Relaxed crystal structures

LiGe2VO6 (C2/c), relaxed in r2SCAN+U:
{"group": "C2/c", "cell": {"a": 9.656, "b": 8.711, "c": 5.224, "beta": 101.22}, "sites": [["Li", "4e", 0, 0.269, 0.25], ["V", "4e", 0, 0.9061, 0.25], ["Ge", "8f", 0.2993, 0.0941, 0.2184], ["O", "8f", 0.1139, 0.0836, 0.1321], ["O", "8f", 0.3808, 0.2546, 0.3727], ["O", "8f", 0.3594, 0.0653, -0.0783]]}

Li2VO2F (C2/m), relaxed in r2SCAN+U:
{"group": "C2/m", "cell": {"a": 12.814, "b": 2.885, "c": 5.825, "beta": 103.2}, "sites": [["V", "4i", 0.1711, 0, 0.8304], ["Li", "4i", 0.1665, 0, 0.3457], ["Li", "2d", 0, 0.5, 0.5], ["Li", "2b", 0, 0.5, 0], ["O", "4i", 0.334, 0, 0.9287], ["O", "4i", 0.6626, 0, 0.5995], ["F", "4i", 0.002, 0, 0.7529]]}

Li4VO2F3 (C2/m), relaxed in r2SCAN+U:
{"group": "C2/m", "cell": {"a": 15.024, "b": 2.874, "c": 8.14, "beta": 105.67}, "sites": [["V", "4i", 0.1977, 0, 0.8525], ["O", "4i", 0.2043, 0, 0.1055], ["Li", "4i", 0.1919, 0, 0.3478], ["F", "4i", 0.2001, 0, 0.5949], ["O", "4i", 0.1062, 0.5, 0.7984], ["Li", "4i", 0.0961, 0.5, 0.0522], ["F", "4i", 0.0982, 0.5, 0.3036], ["Li", "4i", 0.0931, 0.5, 0.545], ["Li", "4i", 0.0042, 0, 0.752], ["F", "2a", 0, 0, 0], ["F", "2c", 0, 0, 0.5]]}

Li7V2O4F7 (C2), relaxed in r2SCAN+U:
{"group": "C2", "cell": {"a": 19.054, "b": 2.86, "c": 7.29, "beta": 105.19}, "sites": [["Li", "2a", 0, 0, 0], ["Li", "4c", 0.0356, 0.4983, 0.3645], ["Li", "4c", 0.0953, 0.002, 0.7973], ["Li", "4c", 0.2392, 0.5111, 0.8516], ["V", "4c", 0.178, 0.943, 0.4601], ["O", "4c", 0.1421, 0.5088, 0.5731], ["O", "4c", 0.2261, 0.4711, 0.3493], ["F", "2b", 0, 0.0005, 0.5], ["F", "4c", 0.0407, 0.5014, 0.8605], ["F", "4c", 0.0906, 0.0021, 0.256], ["F", "4c", 0.1894, 0.0104, 0.9224]]}

LiCa3VO5 (C2), relaxed in r2SCAN+U:
{"group": "C2", "cell": {"a": 17.264, "b": 3.245, "c": 9.113, "beta": 106.97}, "sites": [["Li", "4c", 0.0763, 0, 0.047], ["Ca", "4c", 0.0047, 0.4956, 0.765], ["Ca", "4c", 0.1019, 0.9856, 0.5521], ["Ca", "4c", 0.1958, 0.487, 0.3189], ["V", "4c", 0.1981, 0.4644, 0.8649], ["O", "2a", 0, 0.4988, 0], ["O", "2b", 0, 0.4884, 0.5], ["O", "4c", 0.0989, 0.9913, 0.2945], ["O", "4c", 0.1148, 0.0023, 0.8191], ["O", "4c", 0.2022, 0.4848, 0.6351], ["O", "4c", 0.2202, 0.453, 0.0889]]}
